Relaxed structures from a DFT study of P at the coincidence interface of Mo(110) with Si-terminated 3C-SiC(111)

They can include metastable forms and reference structures, such as a clean host or a free molecule. Learned potentials proposed many of the starting structures, and made any amorphous part.

A slab (C40Mo70PSi40, net moment 1 μB), relaxed in r2SCAN with the first 32 atoms held:
151
Lattice="-2.7286 7.7175 0 -10.9142 0 0 0 0 34.14" pbc="T T F"
Si -5.492 0.038 13.994
Si -0.035 0.038 13.994
Si -10.912 3.148 14.042
Si -5.455 3.148 14.042
Si -8.202 4.701 14.045
Si -2.745 4.701 14.045
Si -10.917 6.227 13.978
Si -5.46 6.227 13.978
Si -8.182 1.572 14.055
Si -2.725 1.572 14.055
C -7.278 0.025 14.513
C -1.821 0.025 14.513
C -10.006 4.699 14.537
C -4.549 4.699 14.537
C -12.711 6.24 14.628
C -7.254 6.24 14.628
C -7.26 3.145 14.731
C -1.803 3.145 14.731
C -10.028 1.592 14.758
C -4.571 1.592 14.758
Mo -12.339 5.031 16.548
Mo -6.882 5.031 16.548
Mo -11.343 2.441 16.65
Mo -8.581 2.448 16.601
Mo -5.886 2.441 16.65
Mo -3.124 2.448 16.601
Mo -13.046 7.61 16.584
Mo -10.358 7.602 16.65
Mo -7.589 7.61 16.584
Mo -4.901 7.602 16.65
Mo -9.587 5.02 16.657
Mo -4.13 5.02 16.657
P -4.602 1.587 4.73
Si -0.078 0.064 6.47
Si -5.417 0.201 6.527
Si -8.242 1.598 6.472
Si -2.972 1.585 6.528
Si -5.419 2.984 6.522
Si -10.993 3.126 6.475
Si -8.227 4.688 6.467
Si -2.776 4.683 6.467
Si -10.943 6.242 6.471
Si -5.515 6.195 6.464
C -7.276 0.075 7.047
C -1.91 0.058 7.04
C -7.284 3.129 7.04
C -1.91 3.106 7.045
C -4.591 4.637 7.04
C -7.324 6.26 7.043
C -10.057 1.597 7.075
C -10.052 4.676 7.065
C -12.773 6.238 7.06
C -4.6 1.595 7.45
Si -7.3 0.058 8.979
Si -1.871 0.051 8.973
Si -10.047 1.596 8.978
Si -7.307 3.13 8.975
Si -1.876 3.127 8.979
Si -10.042 4.68 8.971
Si -4.583 4.665 8.973
Si -12.766 6.225 8.965
Si -7.309 6.234 8.975
Si -4.591 1.595 9.211
C -9.119 0.056 9.58
C -0.949 1.589 9.599
C -9.125 3.14 9.594
C -11.857 4.67 9.577
C -6.395 4.675 9.58
C -9.117 6.224 9.591
C -3.666 6.221 9.575
C -3.653 0.03 9.663
C -6.433 1.594 9.679
C -3.659 3.163 9.679
Si -3.644 0.032 11.528
Si -9.113 0.05 11.484
Si -6.419 1.594 11.547
Si -0.939 1.594 11.504
Si -9.121 3.142 11.506
Si -11.843 4.676 11.485
Si -6.387 4.673 11.489
Si -9.114 6.219 11.495
Si -3.658 6.217 11.49
Si -3.653 3.159 11.55
C -10.915 0.052 12.099
C -5.458 0.051 12.117
C -10.937 3.126 12.127
C -5.483 3.126 12.145
C -8.185 4.675 12.122
C -2.719 4.688 12.139
C -10.933 6.22 12.072
C -5.469 6.205 12.091
C -8.23 1.606 12.154
C -2.754 1.605 12.15
Mo -9.497 1.16 18.833
Mo -6.761 1.179 18.795
Mo -4.041 1.16 18.834
Mo -1.303 1.177 18.792
Mo -10.442 3.725 18.787
Mo -7.707 3.746 18.821
Mo -4.986 3.726 18.782
Mo -2.249 3.746 18.822
Mo -11.346 6.299 18.824
Mo -8.592 6.313 18.837
Mo -5.893 6.299 18.826
Mo -3.131 6.313 18.839
Mo -8.604 2.45 21.036
Mo -11.334 2.451 21.038
Mo -5.872 2.45 21.037
Mo -3.147 2.45 21.014
Mo -12.229 5.015 21.046
Mo -6.782 5.022 21.03
Mo -13.149 7.593 21.026
Mo -7.702 7.6 21.042
Mo -9.512 5.035 21.053
Mo -4.053 5.028 21.051
Mo -10.423 7.584 21.06
Mo -4.968 7.592 21.059
Mo -1.327 1.166 23.25
Mo -6.785 1.148 23.275
Mo -9.514 1.164 23.275
Mo -4.065 1.155 23.276
Mo -7.693 3.735 23.273
Mo -4.963 3.732 23.255
Mo -2.228 3.745 23.274
Mo -10.419 3.75 23.279
Mo -11.331 6.318 23.286
Mo -8.603 6.298 23.287
Mo -5.882 6.311 23.255
Mo -3.138 6.305 23.256
Mo -8.602 2.449 25.471
Mo -5.891 2.444 25.495
Mo -3.145 2.448 25.511
Mo -11.315 2.456 25.494
Mo -12.244 5.033 25.541
Mo -9.523 5.027 25.522
Mo -6.796 5.027 25.505
Mo -4.064 5.025 25.479
Mo -13.139 7.588 25.504
Mo -10.412 7.589 25.525
Mo -7.69 7.582 25.54
Mo -4.956 7.59 25.48
Mo -1.292 1.119 27.631
Mo -9.598 1.226 27.61
Mo -3.998 1.182 27.569
Mo -6.818 1.294 27.572
Mo -10.393 3.603 27.567
Mo -7.6 3.67 27.614
Mo -2.289 3.714 27.568
Mo -5.001 3.777 27.63
Mo -5.763 6.287 27.634
Mo -3.256 6.329 27.633

A slab (C40Mo69PSi40, net moment 9.8 μB), relaxed in r2SCAN with the first 32 atoms held:
150
Lattice="-2.7286 7.7175 0 -10.9142 0 0 0 0 34.14" pbc="T T F"
Si -5.492 0.038 13.994
Si -0.035 0.038 13.994
Si -10.912 3.148 14.042
Si -5.455 3.148 14.042
Si -8.202 4.701 14.045
Si -2.745 4.701 14.045
Si -10.917 6.227 13.978
Si -5.46 6.227 13.978
Si -8.182 1.572 14.055
Si -2.725 1.572 14.055
C -7.278 0.025 14.513
C -1.821 0.025 14.513
C -10.006 4.699 14.537
C -4.549 4.699 14.537
C -12.711 6.24 14.628
C -7.254 6.24 14.628
C -7.26 3.145 14.731
C -1.803 3.145 14.731
C -10.028 1.592 14.758
C -4.571 1.592 14.758
Mo -12.339 5.031 16.548
Mo -6.882 5.031 16.548
Mo -11.343 2.441 16.65
Mo -8.581 2.448 16.601
Mo -5.886 2.441 16.65
Mo -3.124 2.448 16.601
Mo -13.046 7.61 16.584
Mo -10.358 7.602 16.65
Mo -7.589 7.61 16.584
Mo -4.901 7.602 16.65
Mo -9.587 5.02 16.657
Mo -4.13 5.02 16.657
Si -5.509 0.048 6.498
Si -0.052 0.048 6.498
Si -8.241 1.59 6.499
Si -2.784 1.59 6.499
Si -10.969 3.135 6.498
Si -5.512 3.135 6.498
Si -8.239 4.677 6.498
Si -2.781 4.677 6.498
Si -10.966 6.221 6.496
Si -5.508 6.221 6.496
C -7.32 0.047 7.096
C -1.863 0.047 7.096
C -10.052 1.593 7.099
C -4.595 1.593 7.099
C -7.324 3.133 7.097
C -1.866 3.133 7.097
C -10.049 4.678 7.096
C -4.592 4.678 7.096
C -12.776 6.222 7.094
C -7.319 6.222 7.094
Si -7.312 0.047 8.997
Si -1.855 0.047 8.997
Si -10.045 1.594 9.001
Si -4.588 1.594 9.001
Si -7.317 3.133 8.999
Si -1.86 3.133 8.999
Si -10.041 4.678 8.998
Si -4.584 4.678 8.998
Si -12.767 6.221 8.997
Si -7.31 6.221 8.996
C -9.122 0.054 9.605
C -3.665 0.053 9.604
C -6.401 1.59 9.618
C -0.944 1.59 9.618
C -9.128 3.137 9.62
C -3.671 3.137 9.619
C -11.853 4.672 9.606
C -6.395 4.672 9.605
C -9.118 6.221 9.61
C -3.661 6.221 9.61
Si -9.112 0.05 11.498
Si -3.654 0.05 11.498
Si -6.395 1.593 11.515
Si -0.938 1.593 11.516
Si -9.121 3.14 11.52
Si -3.664 3.14 11.52
Si -11.844 4.675 11.501
Si -6.387 4.675 11.5
Si -9.115 6.217 11.507
Si -3.658 6.217 11.507
C -10.914 0.052 12.11
C -5.456 0.053 12.11
C -8.213 1.604 12.143
C -2.756 1.604 12.143
C -10.937 3.124 12.138
C -5.48 3.124 12.138
C -8.185 4.675 12.131
C -2.728 4.674 12.13
C -10.934 6.219 12.081
C -5.477 6.219 12.081
Mo -9.495 1.161 18.837
Mo -6.762 1.179 18.795
Mo -4.042 1.159 18.835
Mo -1.3 1.178 18.792
Mo -10.439 3.726 18.784
Mo -7.707 3.746 18.819
Mo -4.987 3.728 18.782
Mo -2.249 3.745 18.822
Mo -11.348 6.298 18.825
Mo -8.593 6.313 18.836
Mo -5.891 6.3 18.827
Mo -3.132 6.316 18.835
Mo -11.337 2.453 21.043
Mo -8.603 2.451 21.037
Mo -5.873 2.454 21.036
Mo -3.144 2.453 21.011
Mo -12.225 5.022 21.038
Mo -6.786 5.026 21.032
Mo -13.147 7.595 21.029
Mo -7.703 7.602 21.041
Mo -9.514 5.033 21.05
Mo -4.048 5.027 21.055
Mo -10.419 7.587 21.063
Mo -4.964 7.59 21.058
Mo -1.323 1.17 23.244
Mo -4.96 3.743 23.237
Mo -5.883 6.314 23.249
Mo -6.79 1.147 23.273
Mo -9.509 1.167 23.277
Mo -4.068 1.154 23.259
Mo -7.69 3.738 23.285
Mo -2.223 3.745 23.275
Mo -10.415 3.754 23.285
Mo -11.332 6.314 23.288
Mo -8.605 6.298 23.284
Mo -3.136 6.313 23.272
Mo -11.315 2.449 25.495
Mo -8.596 2.449 25.494
Mo -5.866 2.457 25.47
Mo -3.143 2.468 25.463
Mo -9.521 5.033 25.536
Mo -6.796 5.037 25.507
Mo -4.06 5.03 25.472
Mo -13.124 7.593 25.521
Mo -10.401 7.594 25.521
Mo -7.682 7.593 25.519
Mo -4.973 7.606 25.48
Mo -12.242 5.027 25.573
P -3.995 1.164 27.543
Mo -6.69 1.35 27.541
Mo -1.361 1.125 27.583
Mo -9.568 1.243 27.601
Mo -10.404 3.569 27.586
Mo -7.618 3.666 27.585
Mo -4.954 3.738 27.592
Mo -2.339 3.672 27.569
Mo -5.726 6.327 27.592
Mo -3.262 6.316 27.622

A slab (C40Mo69PSi40, net moment 9.8 μB), relaxed in r2SCAN with the first 32 atoms held:
150
Lattice="-2.7286 7.7175 0 -10.9142 0 0 0 0 34.14" pbc="T T F"
Si -5.492 0.038 13.994
Si -0.035 0.038 13.994
Si -10.912 3.148 14.042
Si -5.455 3.148 14.042
Si -8.202 4.701 14.045
Si -2.745 4.701 14.045
Si -10.917 6.227 13.978
Si -5.46 6.227 13.978
Si -8.182 1.572 14.055
Si -2.725 1.572 14.055
C -7.278 0.025 14.513
C -1.821 0.025 14.513
C -10.006 4.699 14.537
C -4.549 4.699 14.537
C -12.711 6.24 14.628
C -7.254 6.24 14.628
C -7.26 3.145 14.731
C -1.803 3.145 14.731
C -10.028 1.592 14.758
C -4.571 1.592 14.758
Mo -12.339 5.031 16.548
Mo -6.882 5.031 16.548
Mo -11.343 2.441 16.65
Mo -8.581 2.448 16.601
Mo -5.886 2.441 16.65
Mo -3.124 2.448 16.601
Mo -13.046 7.61 16.584
Mo -10.358 7.602 16.65
Mo -7.589 7.61 16.584
Mo -4.901 7.602 16.65
Mo -9.587 5.02 16.657
Mo -4.13 5.02 16.657
Si -5.509 0.048 6.497
Si -0.052 0.048 6.497
Si -8.241 1.59 6.498
Si -2.784 1.59 6.498
Si -10.969 3.135 6.498
Si -5.512 3.135 6.498
Si -8.239 4.678 6.497
Si -2.781 4.678 6.497
Si -10.966 6.221 6.495
Si -5.508 6.221 6.495
C -7.32 0.047 7.095
C -1.863 0.047 7.095
C -10.052 1.593 7.099
C -4.595 1.593 7.098
C -7.324 3.133 7.097
C -1.866 3.133 7.097
C -10.049 4.678 7.096
C -4.592 4.678 7.096
C -12.776 6.222 7.094
C -7.319 6.222 7.094
Si -7.312 0.047 8.997
Si -1.855 0.047 8.997
Si -10.045 1.594 9.001
Si -4.588 1.594 9.001
Si -7.317 3.133 8.999
Si -1.86 3.133 8.999
Si -10.041 4.678 8.998
Si -4.584 4.678 8.998
Si -12.767 6.221 8.996
Si -7.31 6.221 8.996
C -9.122 0.054 9.604
C -3.665 0.053 9.604
C -6.402 1.59 9.618
C -0.944 1.59 9.618
C -9.128 3.137 9.619
C -3.671 3.137 9.619
C -11.853 4.672 9.605
C -6.396 4.672 9.605
C -9.118 6.221 9.61
C -3.661 6.221 9.61
Si -3.654 0.05 11.497
Si -9.112 0.05 11.498
Si -6.395 1.593 11.515
Si -0.938 1.593 11.515
Si -9.121 3.14 11.52
Si -3.664 3.14 11.52
Si -11.844 4.675 11.5
Si -6.387 4.675 11.5
Si -9.115 6.217 11.506
Si -3.658 6.217 11.507
C -10.914 0.053 12.11
C -5.456 0.052 12.11
C -8.213 1.604 12.142
C -2.756 1.604 12.142
C -10.937 3.124 12.138
C -5.48 3.124 12.138
C -8.185 4.675 12.13
C -2.728 4.674 12.13
C -10.934 6.219 12.081
C -5.477 6.219 12.081
Mo -9.501 1.154 18.833
Mo -6.764 1.172 18.794
Mo -4.043 1.154 18.833
Mo -1.304 1.171 18.794
Mo -10.444 3.718 18.785
Mo -7.709 3.742 18.822
Mo -4.99 3.721 18.782
Mo -2.25 3.737 18.822
Mo -11.352 6.291 18.823
Mo -8.594 6.306 18.838
Mo -5.897 6.297 18.821
Mo -3.136 6.305 18.841
Mo -11.338 2.442 21.04
Mo -8.609 2.441 21.033
Mo -5.873 2.444 21.037
Mo -3.151 2.444 21.016
Mo -12.234 5.006 21.043
Mo -6.782 5.011 21.033
Mo -4.052 5.03 21.044
Mo -13.15 7.589 21.032
Mo -7.706 7.592 21.04
Mo -9.521 5.028 21.056
Mo -10.427 7.578 21.06
Mo -4.972 7.583 21.063
Mo -4.962 3.726 23.246
Mo -9.524 1.149 23.271
Mo -6.804 1.132 23.26
Mo -4.074 1.145 23.28
Mo -1.331 1.158 23.257
Mo -10.42 3.733 23.29
Mo -7.696 3.737 23.258
Mo -2.234 3.735 23.277
Mo -11.345 6.305 23.283
Mo -8.609 6.293 23.274
Mo -5.887 6.309 23.266
Mo -3.145 6.295 23.268
Mo -5.878 2.482 25.426
Mo -11.333 2.439 25.511
Mo -8.589 2.44 25.47
Mo -3.141 2.429 25.519
Mo -9.525 5.022 25.515
Mo -6.819 5.043 25.499
Mo -4.074 5.009 25.496
Mo -13.137 7.578 25.525
Mo -10.406 7.577 25.514
Mo -7.729 7.594 25.544
Mo -4.963 7.582 25.502
Mo -12.248 5.017 25.553
Mo -4.07 1.161 27.544
Mo -9.484 1.255 27.545
P -6.773 1.333 27.49
Mo -7.683 3.715 27.541
Mo -1.319 1.125 27.641
Mo -10.401 3.598 27.566
Mo -5.027 3.716 27.612
Mo -2.297 3.671 27.587
Mo -5.78 6.249 27.63
Mo -3.276 6.281 27.628

A slab (C40Mo69PSi40, net moment 9.8 μB), relaxed in r2SCAN with the first 32 atoms held:
150
Lattice="-2.7286 7.7175 0 -10.9142 0 0 0 0 34.14" pbc="T T F"
Si -5.492 0.038 13.994
Si -0.035 0.038 13.994
Si -10.912 3.148 14.042
Si -5.455 3.148 14.042
Si -8.202 4.701 14.045
Si -2.745 4.701 14.045
Si -10.917 6.227 13.978
Si -5.46 6.227 13.978
Si -8.182 1.572 14.055
Si -2.725 1.572 14.055
C -7.278 0.025 14.513
C -1.821 0.025 14.513
C -10.006 4.699 14.537
C -4.549 4.699 14.537
C -12.711 6.24 14.628
C -7.254 6.24 14.628
C -7.26 3.145 14.731
C -1.803 3.145 14.731
C -10.028 1.592 14.758
C -4.571 1.592 14.758
Mo -12.339 5.031 16.548
Mo -6.882 5.031 16.548
Mo -11.343 2.441 16.65
Mo -8.581 2.448 16.601
Mo -5.886 2.441 16.65
Mo -3.124 2.448 16.601
Mo -13.046 7.61 16.584
Mo -10.358 7.602 16.65
Mo -7.589 7.61 16.584
Mo -4.901 7.602 16.65
Mo -9.587 5.02 16.657
Mo -4.13 5.02 16.657
Si -5.509 0.048 6.497
Si -0.052 0.048 6.497
Si -8.241 1.59 6.498
Si -2.784 1.59 6.498
Si -10.969 3.135 6.498
Si -5.512 3.135 6.498
Si -8.238 4.677 6.497
Si -2.781 4.677 6.497
Si -10.965 6.221 6.496
Si -5.508 6.221 6.496
C -7.32 0.047 7.096
C -1.863 0.047 7.096
C -10.052 1.593 7.099
C -4.595 1.593 7.099
C -7.323 3.133 7.097
C -1.866 3.133 7.097
C -10.049 4.678 7.096
C -4.592 4.678 7.096
C -12.776 6.221 7.094
C -7.319 6.221 7.094
Si -7.312 0.047 8.997
Si -1.855 0.047 8.997
Si -10.045 1.594 9.001
Si -4.588 1.594 9.001
Si -7.317 3.133 8.999
Si -1.86 3.133 8.999
Si -10.041 4.678 8.998
Si -4.584 4.678 8.998
Si -12.767 6.221 8.996
Si -7.309 6.221 8.996
C -9.122 0.053 9.604
C -3.665 0.053 9.604
C -6.401 1.59 9.618
C -0.944 1.59 9.618
C -9.128 3.137 9.62
C -3.671 3.137 9.619
C -11.852 4.672 9.605
C -6.395 4.672 9.605
C -9.118 6.221 9.61
C -3.661 6.221 9.61
Si -9.112 0.05 11.498
Si -3.654 0.05 11.498
Si -6.395 1.593 11.515
Si -0.938 1.593 11.515
Si -9.121 3.139 11.52
Si -3.664 3.139 11.52
Si -11.844 4.674 11.501
Si -6.387 4.674 11.5
Si -9.115 6.217 11.506
Si -3.658 6.217 11.507
C -10.913 0.052 12.11
C -5.456 0.052 12.11
C -8.213 1.604 12.143
C -2.756 1.604 12.142
C -10.937 3.123 12.138
C -5.48 3.123 12.138
C -8.185 4.674 12.131
C -2.728 4.674 12.13
C -10.934 6.219 12.081
C -5.477 6.219 12.081
Mo -9.496 1.159 18.83
Mo -6.76 1.18 18.795
Mo -4.042 1.16 18.836
Mo -1.3 1.176 18.795
Mo -10.442 3.726 18.787
Mo -7.705 3.745 18.825
Mo -4.985 3.729 18.779
Mo -2.247 3.743 18.82
Mo -11.344 6.297 18.823
Mo -8.593 6.313 18.835
Mo -5.893 6.299 18.826
Mo -3.127 6.314 18.838
Mo -11.326 2.45 21.046
Mo -8.604 2.455 21.03
Mo -5.871 2.451 21.035
Mo -3.145 2.452 21.012
Mo -12.227 5.014 21.041
Mo -6.789 5.027 21.039
Mo -13.144 7.592 21.027
Mo -7.698 7.6 21.037
Mo -9.513 5.037 21.056
Mo -4.052 5.026 21.052
Mo -10.421 7.588 21.057
Mo -4.964 7.59 21.056
Mo -1.329 1.165 23.245
Mo -4.956 3.742 23.244
Mo -9.513 1.17 23.273
Mo -6.788 1.152 23.263
Mo -4.052 1.159 23.266
Mo -7.683 3.734 23.265
Mo -10.412 3.756 23.289
Mo -2.213 3.754 23.278
Mo -11.327 6.325 23.281
Mo -8.6 6.304 23.288
Mo -5.876 6.311 23.253
Mo -3.137 6.306 23.257
Mo -8.584 2.429 25.445
Mo -5.869 2.464 25.448
P -10.362 7.495 25.397
Mo -11.319 2.445 25.488
Mo -3.124 2.457 25.506
Mo -9.511 4.994 25.513
Mo -6.796 5.037 25.515
Mo -4.066 5.017 25.473
Mo -13.145 7.595 25.474
Mo -7.71 7.597 25.499
Mo -4.957 7.582 25.475
Mo -12.219 5.051 25.574
Mo -6.804 1.225 27.418
Mo -4.026 1.175 27.543
Mo -1.297 1.09 27.633
Mo -9.627 1.185 27.573
Mo -10.378 3.53 27.57
Mo -7.58 3.587 27.619
Mo -5.026 3.738 27.638
Mo -2.292 3.702 27.562
Mo -5.784 6.251 27.621
Mo -3.278 6.296 27.62

A slab (C40Mo70PSi40, net moment 6.8 μB), relaxed in r2SCAN with the first 32 atoms held:
151
Lattice="-2.7286 7.7175 0 -10.9142 0 0 0 0 34.14" pbc="T T F"
Si -5.492 0.038 13.994
Si -0.035 0.038 13.994
Si -10.912 3.148 14.042
Si -5.455 3.148 14.042
Si -8.202 4.701 14.045
Si -2.745 4.701 14.045
Si -10.917 6.227 13.978
Si -5.46 6.227 13.978
Si -8.182 1.572 14.055
Si -2.725 1.572 14.055
C -7.278 0.025 14.513
C -1.821 0.025 14.513
C -10.006 4.699 14.537
C -4.549 4.699 14.537
C -12.711 6.24 14.628
C -7.254 6.24 14.628
C -7.26 3.145 14.731
C -1.803 3.145 14.731
C -10.028 1.592 14.758
C -4.571 1.592 14.758
Mo -12.339 5.031 16.548
Mo -6.882 5.031 16.548
Mo -11.343 2.441 16.65
Mo -8.581 2.448 16.601
Mo -5.886 2.441 16.65
Mo -3.124 2.448 16.601
Mo -13.046 7.61 16.584
Mo -10.358 7.602 16.65
Mo -7.589 7.61 16.584
Mo -4.901 7.602 16.65
Mo -9.587 5.02 16.657
Mo -4.13 5.02 16.657
P -3.69 0.05 4.769
Si -2.791 4.682 6.441
Si -0.068 0.044 6.532
Si -5.346 0.054 6.486
Si -2.863 1.462 6.49
Si -8.228 1.593 6.471
Si -10.969 3.12 6.463
Si -5.516 3.133 6.521
Si -8.233 4.691 6.541
Si -10.952 6.216 6.464
Si -5.59 6.356 6.491
C -7.249 0.047 6.992
C -1.905 3.082 6.986
C -4.626 4.739 6.995
C -10.043 1.587 7.087
C -7.326 3.133 7.099
C -10.057 4.669 7.085
C -12.768 6.212 7.073
C -1.839 0.049 7.199
C -4.609 1.63 7.202
C -7.333 6.202 7.207
Si -1.873 3.116 8.948
Si -7.286 0.045 8.954
Si -1.842 0.049 9.05
Si -10.041 1.595 8.99
Si -7.317 3.131 9.005
Si -10.046 4.674 8.99
Si -4.593 4.701 8.96
Si -12.764 6.215 8.978
Si -4.596 1.609 9.052
Si -7.317 6.211 9.056
C -9.107 0.05 9.571
C -3.666 0.058 9.639
C -6.411 1.587 9.629
C -0.939 1.602 9.622
C -9.128 3.137 9.616
C -3.672 3.16 9.605
C -11.862 4.657 9.575
C -6.387 4.665 9.618
C -9.131 6.218 9.619
C -3.653 6.215 9.617
Si -9.106 0.048 11.482
Si -3.655 0.051 11.515
Si -6.402 1.589 11.522
Si -0.935 1.602 11.516
Si -9.121 3.14 11.519
Si -3.66 3.151 11.514
Si -11.848 4.668 11.487
Si -6.379 4.669 11.507
Si -9.124 6.217 11.511
Si -3.653 6.212 11.509
C -10.911 0.054 12.101
C -5.461 0.05 12.116
C -8.217 1.603 12.142
C -2.755 1.611 12.143
C -10.935 3.128 12.138
C -5.477 3.119 12.139
C -8.184 4.675 12.129
C -2.724 4.675 12.134
C -10.941 6.215 12.076
C -5.473 6.217 12.087
Mo -9.496 1.161 18.833
Mo -6.761 1.179 18.796
Mo -4.041 1.16 18.834
Mo -1.302 1.177 18.792
Mo -10.442 3.725 18.787
Mo -7.706 3.746 18.821
Mo -4.986 3.727 18.783
Mo -2.249 3.746 18.822
Mo -11.346 6.299 18.824
Mo -8.592 6.313 18.837
Mo -5.893 6.299 18.827
Mo -3.131 6.313 18.839
Mo -11.334 2.451 21.038
Mo -8.604 2.451 21.036
Mo -5.872 2.451 21.038
Mo -3.147 2.451 21.014
Mo -12.229 5.016 21.046
Mo -6.782 5.022 21.03
Mo -13.149 7.594 21.026
Mo -7.702 7.601 21.042
Mo -9.512 5.036 21.053
Mo -4.053 5.028 21.052
Mo -10.423 7.585 21.06
Mo -4.967 7.593 21.06
Mo -6.785 1.149 23.276
Mo -9.514 1.166 23.276
Mo -4.065 1.156 23.277
Mo -1.327 1.167 23.251
Mo -7.693 3.736 23.274
Mo -4.963 3.733 23.255
Mo -2.228 3.746 23.275
Mo -10.419 3.752 23.28
Mo -11.331 6.319 23.286
Mo -8.603 6.299 23.288
Mo -5.882 6.312 23.255
Mo -3.138 6.307 23.257
Mo -5.891 2.445 25.495
Mo -11.316 2.458 25.496
Mo -8.602 2.45 25.472
Mo -3.145 2.451 25.512
Mo -12.245 5.035 25.542
Mo -9.523 5.029 25.524
Mo -6.796 5.029 25.505
Mo -4.064 5.027 25.479
Mo -13.139 7.59 25.505
Mo -10.412 7.591 25.524
Mo -7.691 7.584 25.541
Mo -4.957 7.592 25.48
Mo -1.293 1.121 27.632
Mo -9.601 1.228 27.613
Mo -4 1.185 27.569
Mo -6.817 1.297 27.572
Mo -10.392 3.604 27.569
Mo -7.604 3.673 27.614
Mo -2.292 3.718 27.57
Mo -5.001 3.779 27.631
Mo -5.764 6.289 27.635
Mo -3.257 6.332 27.635
